Relaxed crystal structures

Hf3NbC4 (R-3m), relaxed in r2SCAN:
{"group": "R-3m", "cell": {"a": 3.251, "c": 31.869}, "sites": [["Hf", "3a", 0, 0, 0], ["Hf", "6c", 0, 0, 0.2491], ["Nb", "3b", 0, 0, 0.5], ["C", "6c", 0, 0, 0.1267], ["C", "6c", 0, 0, 0.3756]]}
